Relaxed crystal structures

Mn2Cu3Ge (P63/mmc), relaxed in r2SCAN:
{"group": "P6_3/mmc", "cell": {"a": 4.884, "c": 7.79}, "sites": [["Mn", "4f", "1/3", "2/3", 0.0626], ["Ge", "2a", 0, 0, 0], ["Cu", "6h", 0.8286, 0.6572, 0.25]]}

LiMn2N2 (P63/mmc), relaxed in r2SCAN:
{"group": "P6_3/mmc", "cell": {"a": 3.273, "c": 11.202}, "sites": [["Mn", "4f", "1/3", "2/3", 0.0866], ["Li", "2b", 0, 0, 0.25], ["N", "2a", 0, 0, 0], ["N", "2c", "1/3", "2/3", 0.25]]}

ZnMn2N2 (P63/mmc), relaxed in r2SCAN:
{"group": "P6_3/mmc", "cell": {"a": 3.371, "c": 11.937}, "sites": [["Mn", "4f", "1/3", "2/3", 0.0785], ["Zn", "2b", 0, 0, 0.25], ["N", "2a", 0, 0, 0], ["N", "2c", "1/3", "2/3", 0.25]]}

Mn3N2 (P63/mmc), relaxed in r2SCAN:
{"group": "P6_3/mmc", "cell": {"a": 3.343, "c": 12.054}, "sites": [["Mn", "4f", "1/3", "2/3", 0.0799], ["Mn", "2b", 0, 0, 0.25], ["N", "2a", 0, 0, 0], ["N", "2c", "1/3", "2/3", 0.25]]}

MnMoN2 (Pbcm), relaxed in r2SCAN:
{"group": "Pbcm", "cell": {"a": 2.895, "b": 5.035, "c": 11.027}, "sites": [["Mn", "4c", 0.2075, 0.25, 0], ["Mo", "4d", 0.2509, 0.2495, 0.25], ["N", "8e", 0.252, 0.5835, 0.632]]}

Mn2MoN3 (P63/mmc), relaxed in r2SCAN:
{"group": "P6_3/mmc", "cell": {"a": 2.921, "c": 15.815}, "sites": [["Mn", "4f", "1/3", "2/3", 0.0751], ["Mo", "2c", "1/3", "2/3", 0.25], ["N", "2a", 0, 0, 0], ["N", "4f", "2/3", "1/3", 0.1682]]}

Mn2ReN3 (P63/mmc), relaxed in r2SCAN:
{"group": "P6_3/mmc", "cell": {"a": 2.882, "c": 17.591}, "sites": [["Mn", "4f", "1/3", "2/3", 0.0658], ["Re", "2b", 0, 1, 0.25], ["N", "2a", 0, 0, 0], ["N", "4f", "1/3", "2/3", 0.1804]]}

Mn2NbN2H (P63/mmc), relaxed in PBE:
{"group": "P6_3/mmc", "cell": {"a": 2.866, "c": 14.928}, "sites": [["Mn", "4f", "1/3", "2/3", 0.0712], ["Nb", "2c", "1/3", "2/3", 0.25], ["H", "2a", 0, 0, 0], ["N", "4f", "2/3", "1/3", 0.1523]]}

Mn2MoN3 (Cmcm), relaxed in PBE:
{"group": "Cmcm", "cell": {"a": 2.869, "b": 5.13, "c": 15.577}, "sites": [["Mn", "8f", 0, 0.3264, 0.0708], ["Mo", "4c", 0, 0.4112, 0.25], ["N", "4a", 0, 0, 0], ["N", "8f", 0, 0.259, 0.6676]]}

Mn2ReN3 (P63/mmc), relaxed in PBE:
{"group": "P6_3/mmc", "cell": {"a": 2.867, "c": 17.402}, "sites": [["Mn", "4f", "1/3", "2/3", 0.0642], ["Re", "2b", 0, 0, 0.25], ["N", "2a", 0, 0, 0], ["N", "4f", "1/3", "2/3", 0.1788]]}

Mn3ReN4 (Cmcm), relaxed in r2SCAN:
{"group": "Cmcm", "cell": {"a": 2.919, "b": 4.986, "c": 22.352}, "sites": [["Mn", "4a", 0, 0, 0], ["Mn", "8f", 0, 0.3515, 0.1058], ["Re", "4c", 0, 0.7065, 0.25], ["N", "8f", 0, 0.3223, 0.5536], ["N", "8f", 0, 0.3733, 0.1956]]}

Mn3N2 (P63/mmc), relaxed in PBE:
{"group": "P6_3/mmc", "cell": {"a": 3.061, "c": 12.393}, "sites": [["Mn", "4f", "1/3", "2/3", 0.0839], ["Mn", "2b", 0, 0, 0.25], ["N", "2a", 0, 0, 0], ["N", "2c", "1/3", "2/3", 0.25]]}

Mn2NiBe3 (P63/mmc), relaxed in PBE:
{"group": "P6_3/mmc", "cell": {"a": 4.375, "c": 6.981}, "sites": [["Mn", "4f", "1/3", "2/3", 0.064], ["Ni", "2a", 0, 0, 0], ["Be", "6h", 0.8297, 0.6594, 0.25]]}
